Relaxed crystal structures

Bi2Sc2Hf2N3 (P-3m1), relaxed in r2SCAN:
{"group": "P-3m1", "cell": {"a": 3.273, "c": 16.579}, "sites": [["N", "1a", 0, 0, 0], ["Sc", "2d", "1/3", "2/3", 0.0758], ["N", "2d", "2/3", "1/3", 0.1572], ["Hf", "2c", 0, 0, 0.2285], ["Bi", "2d", "1/3", "2/3", 0.3773]]}

Tl2Sc2Hf2N3 (P-3m1), no spin, relaxed in r2SCAN:
{"group": "P-3m1", "cell": {"a": 3.249, "c": 15.308}, "sites": [["N", "1a", 0, 0, 0], ["Sc", "2d", "1/3", "2/3", 0.082], ["N", "2d", "2/3", "1/3", 0.1717], ["Hf", "2c", 0, 0, 0.247], ["Tl", "2d", "1/3", "2/3", 0.4114]]}

Sc3Hf2Hg2B8 (P-3m1), relaxed in r2SCAN:
{"group": "P-3m1", "cell": {"a": 3.159, "c": 21.322}, "sites": [["Sc", "1a", 0, 0, 0], ["B", "2d", "1/3", "2/3", 0.0827], ["B", "2d", "2/3", "1/3", 0.0827], ["Hf", "2c", 0, 0, 0.1645], ["B", "2d", "1/3", "2/3", 0.246], ["B", "2d", "2/3", "1/3", 0.2465], ["Sc", "2c", 0, 0, 0.3252], ["Hg", "2d", "1/3", "2/3", 0.4395]]}

ScHf2Nb2Hg2B8 (P-3m1), no spin, relaxed in r2SCAN:
{"group": "P-3m1", "cell": {"a": 3.138, "c": 20.883}, "sites": [["Sc", "1a", 0, 0, 0], ["B", "2d", "1/3", "2/3", 0.0843], ["B", "2d", "2/3", "1/3", 0.0842], ["Hf", "2c", 0, 0, 0.1684], ["B", "2d", "1/3", "2/3", 0.2509], ["B", "2d", "2/3", "1/3", 0.2505], ["Nb", "2c", 0, 0, 0.3252], ["Hg", "2d", "1/3", "2/3", 0.439]]}

Pb2Sc4Ta3N6 (R3m), relaxed in r2SCAN:
{"group": "R3m", "cell": {"a": 3.117, "c": 74.493}, "sites": [["Ta", "3a", 0, 0, 0.6667], ["Ta", "3a", 0, 0, 0.4039], ["Ta", "3a", 0, 0, 0.2628], ["Sc", "3a", 0, 0, 0.0352], ["Sc", "3a", 0, 0, 0.9648], ["Sc", "3a", 0, 0, 0.1049], ["Sc", "3a", 0, 0, 0.8951], ["N", "3a", 0, 0, 0.3511], ["N", "3a", 0, 0, 0.3156], ["N", "3a", 0, 0, 0.7195], ["N", "3a", 0, 0, 0.6139], ["N", "3a", 0, 0, 0.755], ["N", "3a", 0, 0, 0.5785], ["Pb", "3a", 0, 0, 0.4744], ["Pb", "3a", 0, 0, 0.1924]]}

KSc2Ta3N6 (P-6m2), relaxed in r2SCAN:
{"group": "P-6m2", "cell": {"a": 3.073, "c": 17.095}, "sites": [["Ta", "1e", "2/3", "1/3", 0], ["N", "2h", "1/3", "2/3", 0.0773], ["Sc", "2g", 0, 0, 0.155], ["N", "2i", "2/3", "1/3", 0.23], ["Ta", "2h", "1/3", "2/3", 0.3125], ["N", "2i", "2/3", "1/3", 0.3779], ["K", "1b", 0, 0, 0.5]]}

Sc2Hf2Hg2InB8 (P3m1), relaxed in r2SCAN:
{"group": "P3m1", "cell": {"a": 3.158, "c": 22.472}, "sites": [["Sc", "1a", 0, 0, 0], ["B", "1b", "1/3", "2/3", 0.0741], ["B", "1c", "2/3", "1/3", 0.0746], ["Hf", "1a", 0, 0, 0.1519], ["B", "1b", "1/3", "2/3", 0.2295], ["B", "1c", "2/3", "1/3", 0.2295], ["Sc", "1a", 0, 0, 0.3077], ["B", "1b", "1/3", "2/3", 0.3863], ["B", "1c", "2/3", "1/3", 0.3862], ["Hf", "1a", 0, 0, 0.4642], ["B", "1b", "1/3", "2/3", 0.5388], ["B", "1c", "2/3", "1/3", 0.539], ["In", "1a", 0, 0, 0.6362], ["Hg", "1b", "1/3", "2/3", 0.7731], ["Hg", "1c", "2/3", "1/3", 0.8913]]}

Sc2Ta3Hg2GaB10 (P3m1), relaxed in r2SCAN:
{"group": "P3m1", "cell": {"a": 3.1, "c": 24.839}, "sites": [["Sc", "1a", 0, 0, 0], ["B", "1b", "1/3", "2/3", 0.0667], ["B", "1c", "2/3", "1/3", 0.0671], ["Ta", "1a", 0, 0, 0.1343], ["B", "1b", "1/3", "2/3", 0.2016], ["B", "1c", "2/3", "1/3", 0.2016], ["Sc", "1a", 0, 0, 0.2729], ["B", "1b", "1/3", "2/3", 0.3427], ["B", "1c", "2/3", "1/3", 0.3427], ["Ta", "1a", 0, 0, 0.411], ["B", "1b", "1/3", "2/3", 0.476], ["B", "1c", "2/3", "1/3", 0.4763], ["Ta", "1a", 0, 0, 0.5414], ["B", "1b", "1/3", "2/3", 0.6095], ["B", "1c", "2/3", "1/3", 0.6108], ["Ga", "1a", 0, 0, 0.6908], ["Hg", "1b", "1/3", "2/3", 0.7956], ["Hg", "1c", "2/3", "1/3", 0.9021]]}

ScTaB4 (P6/mmm), no spin, relaxed in r2SCAN:
{"group": "P6/mmm", "cell": {"a": 3.083, "c": 6.876}, "sites": [["Sc", "1a", 0, 0, 0], ["Ta", "1b", 0, 0, 0.5], ["B", "4h", "1/3", "2/3", 0.2559]]}

Sc5Hf3Hg3B12N (P3m1), relaxed in r2SCAN:
{"group": "P3m1", "cell": {"a": 3.158, "c": 33.523}, "sites": [["Sc", "1a", 0, 0, 0], ["B", "1b", "1/3", "2/3", 0.0497], ["B", "1c", "2/3", "1/3", 0.0493], ["Hf", "1a", 0, 0, 0.1019], ["B", "1b", "1/3", "2/3", 0.1536], ["B", "1c", "2/3", "1/3", 0.1533], ["Hf", "1a", 0, 0, 0.2048], ["B", "1b", "1/3", "2/3", 0.2571], ["B", "1c", "2/3", "1/3", 0.256], ["Sc", "1a", 0, 0, 0.3113], ["N", "1c", "2/3", "1/3", 0.3488], ["Sc", "1b", "1/3", "2/3", 0.3869], ["B", "1a", 0, 0, 0.4406], ["B", "1c", "2/3", "1/3", 0.4418], ["Hf", "1b", "1/3", "2/3", 0.4931], ["B", "1a", 0, 0, 0.5447], ["B", "1c", "2/3", "1/3", 0.5447], ["Sc", "1b", "1/3", "2/3", 0.5971], ["B", "1a", 0, 0, 0.6503], ["B", "1c", "2/3", "1/3", 0.6505], ["Sc", "1b", "1/3", "2/3", 0.6998], ["Hg", "1a", 0, 0, 0.7724], ["Hg", "1c", "2/3", "1/3", 0.8499], ["Hg", "1b", "1/3", "2/3", 0.9273]]}

Sc3Hf3Hg2PbB8N (P3m1), relaxed in r2SCAN:
{"group": "P3m1", "cell": {"a": 3.173, "c": 27.144}, "sites": [["Sc", "1a", 0, 0, 0], ["B", "1b", "1/3", "2/3", 0.0619], ["B", "1c", "2/3", "1/3", 0.0611], ["Hf", "1a", 0, 0, 0.1255], ["B", "1b", "1/3", "2/3", 0.1903], ["B", "1c", "2/3", "1/3", 0.1886], ["Sc", "1a", 0, 0, 0.2566], ["N", "1c", "2/3", "1/3", 0.3034], ["Sc", "1b", "1/3", "2/3", 0.3497], ["B", "1a", 0, 0, 0.4165], ["B", "1c", "2/3", "1/3", 0.418], ["Hf", "1b", "1/3", "2/3", 0.4813], ["B", "1a", 0, 0, 0.5446], ["B", "1c", "2/3", "1/3", 0.5452], ["Hf", "1b", "1/3", "2/3", 0.6064], ["Pb", "1a", 0, 0, 0.7044], ["Hg", "1c", "2/3", "1/3", 0.8157], ["Hg", "1b", "1/3", "2/3", 0.9111]]}

Sc3Hf3Hg2PbB8N (P3m1), no spin, relaxed in r2SCAN:
{"group": "P3m1", "cell": {"a": 3.173, "c": 27.071}, "sites": [["Sc", "1a", 0, 0, 0], ["B", "1b", "1/3", "2/3", 0.0622], ["B", "1c", "2/3", "1/3", 0.0614], ["Hf", "1a", 0, 0, 0.126], ["B", "1b", "1/3", "2/3", 0.1909], ["B", "1c", "2/3", "1/3", 0.1893], ["Sc", "1a", 0, 0, 0.2574], ["N", "1c", "2/3", "1/3", 0.3043], ["Sc", "1b", "1/3", "2/3", 0.3507], ["B", "1a", 0, 0, 0.4177], ["B", "1c", "2/3", "1/3", 0.4192], ["Hf", "1b", "1/3", "2/3", 0.4827], ["B", "1a", 0, 0, 0.5461], ["B", "1c", "2/3", "1/3", 0.5467], ["Hf", "1b", "1/3", "2/3", 0.608], ["Pb", "1a", 0, 0, 0.7043], ["Hg", "1a", 0, 0, 0.8161], ["Hg", "1b", "1/3", "2/3", 0.9108]]}

Sc5Hf3Hg3B12Bi (P3m1), relaxed in r2SCAN:
{"group": "P3m1", "cell": {"a": 3.175, "c": 36.867}, "sites": [["Sc", "1a", 0, 0, 0], ["B", "1b", "1/3", "2/3", 0.0453], ["B", "1c", "2/3", "1/3", 0.045], ["Hf", "1a", 0, 0, 0.0924], ["B", "1b", "1/3", "2/3", 0.1395], ["B", "1c", "2/3", "1/3", 0.1396], ["Sc", "1a", 0, 0, 0.187], ["B", "1b", "1/3", "2/3", 0.2355], ["B", "1c", "2/3", "1/3", 0.2353], ["Sc", "1a", 0, 0, 0.281], ["Hg", "1c", "2/3", "1/3", 0.3481], ["Sc", "1b", "1/3", "2/3", 0.4153], ["B", "1a", 0, 0, 0.461], ["B", "1c", "2/3", "1/3", 0.4613], ["Hf", "1b", "1/3", "2/3", 0.5086], ["B", "1a", 0, 0, 0.5553], ["B", "1c", "2/3", "1/3", 0.5554], ["Sc", "1b", "1/3", "2/3", 0.6031], ["B", "1a", 0, 0, 0.6507], ["B", "1c", "2/3", "1/3", 0.6511], ["Hf", "1b", "1/3", "2/3", 0.6962], ["Bi", "1a", 0, 0, 0.7659], ["Hg", "1a", 0, 0, 0.8611], ["Hg", "1b", "1/3", "2/3", 0.9334]]}

Sc4Hf4Hg3PbB12 (P3m1), relaxed in r2SCAN:
{"group": "P3m1", "cell": {"a": 3.177, "c": 36.112}, "sites": [["Sc", "1a", 0, 0, 0], ["B", "1b", "1/3", "2/3", 0.0462], ["B", "1c", "2/3", "1/3", 0.0458], ["Hf", "1a", 0, 0, 0.0944], ["B", "1b", "1/3", "2/3", 0.1422], ["B", "1c", "2/3", "1/3", 0.1421], ["Hf", "1a", 0, 0, 0.1897], ["B", "1b", "1/3", "2/3", 0.2384], ["B", "1c", "2/3", "1/3", 0.2381], ["Sc", "1a", 0, 0, 0.2851], ["Hg", "1c", "2/3", "1/3", 0.3535], ["Sc", "1b", "1/3", "2/3", 0.422], ["B", "1a", 0, 0, 0.4687], ["B", "1c", "2/3", "1/3", 0.4689], ["Hf", "1b", "1/3", "2/3", 0.5173], ["B", "1a", 0, 0, 0.5649], ["B", "1c", "2/3", "1/3", 0.565], ["Hf", "1b", "1/3", "2/3", 0.6127], ["B", "1a", 0, 0, 0.661], ["B", "1c", "2/3", "1/3", 0.6613], ["Sc", "1b", "1/3", "2/3", 0.7073], ["Pb", "1a", 0, 0, 0.7804], ["Hg", "1a", 0, 0, 0.8631], ["Hg", "1b", "1/3", "2/3", 0.9338]]}

Sc3Hf3Hg2PbB8N (P31m), relaxed in r2SCAN:
{"group": "P31m", "cell": {"a": 5.479, "c": 27.799}, "sites": [["Sc", "3c", 0.3341, 0, 0], ["B", "3c", 0.6673, 0, 0.0605], ["B", "1a", 0, 0, 0.0607], ["B", "2b", "1/3", "2/3", 0.0603], ["Hf", "3c", 0.3337, 0, 0.1232], ["B", "3c", 0.6666, 0, 0.1864], ["B", "1a", 0, 0, 0.1847], ["B", "2b", "1/3", "2/3", 0.1848], ["Sc", "3c", 0.3334, 0, 0.2511], ["N", "1a", 0, 0, 0.2963], ["N", "2b", "1/3", "2/3", 0.2964], ["Hf", "3c", 0.6666, 0, 0.3443], ["B", "3c", 0.3333, 0, 0.4059], ["B", "1a", 0, 0, 0.4078], ["B", "2b", "1/3", "2/3", 0.4078], ["Hf", "3c", 0.6667, 0, 0.4692], ["B", "3c", 0.3332, 0, 0.532], ["B", "1a", 0, 0, 0.5324], ["B", "2b", "1/3", "2/3", 0.5323], ["Sc", "3c", 0.6649, 0, 0.5924], ["Hg", "1a", 0, 0, 0.6772], ["Pb", "2b", "1/3", "2/3", 0.6924], ["Hg", "3c", 0.3366, 0, 0.8023], ["Pb", "1a", 0, 0, 0.903], ["Hg", "2b", "1/3", "2/3", 0.9125]]}

Sc3Hf3Hg2PbB8N (P31m), relaxed in r2SCAN:
{"group": "P31m", "cell": {"a": 5.482, "c": 27.743}, "sites": [["Sc", "3c", 0.3334, 0, 0], ["B", "3c", 0.667, 0, 0.0606], ["B", "1a", 0, 0, 0.0607], ["B", "2b", "1/3", "2/3", 0.0605], ["Hf", "3c", 0.3336, 0, 0.1235], ["B", "3c", 0.6666, 0, 0.1868], ["B", "1a", 0, 0, 0.1851], ["B", "2b", "1/3", "2/3", 0.1851], ["Sc", "3c", 0.3334, 0, 0.2516], ["N", "1a", 0, 0, 0.2969], ["N", "2b", "1/3", "2/3", 0.297], ["Hf", "3c", 0.6666, 0, 0.345], ["B", "3c", 0.3333, 0, 0.4067], ["B", "1a", 0, 0, 0.4085], ["B", "2b", "1/3", "2/3", 0.4085], ["Hf", "3c", 0.6667, 0, 0.47], ["B", "3c", 0.3332, 0, 0.533], ["B", "1a", 0, 0, 0.5333], ["B", "2b", "1/3", "2/3", 0.5333], ["Sc", "3c", 0.6651, 0, 0.5935], ["Hg", "1a", 0, 0, 0.6788], ["Pb", "2b", "1/3", "2/3", 0.6927], ["Hg", "1a", 0, 0, 0.7849], ["Hg", "2b", "1/3", "2/3", 0.8078], ["Pb", "1a", 0, 0, 0.9007], ["Hg", "2b", "1/3", "2/3", 0.9132]]}
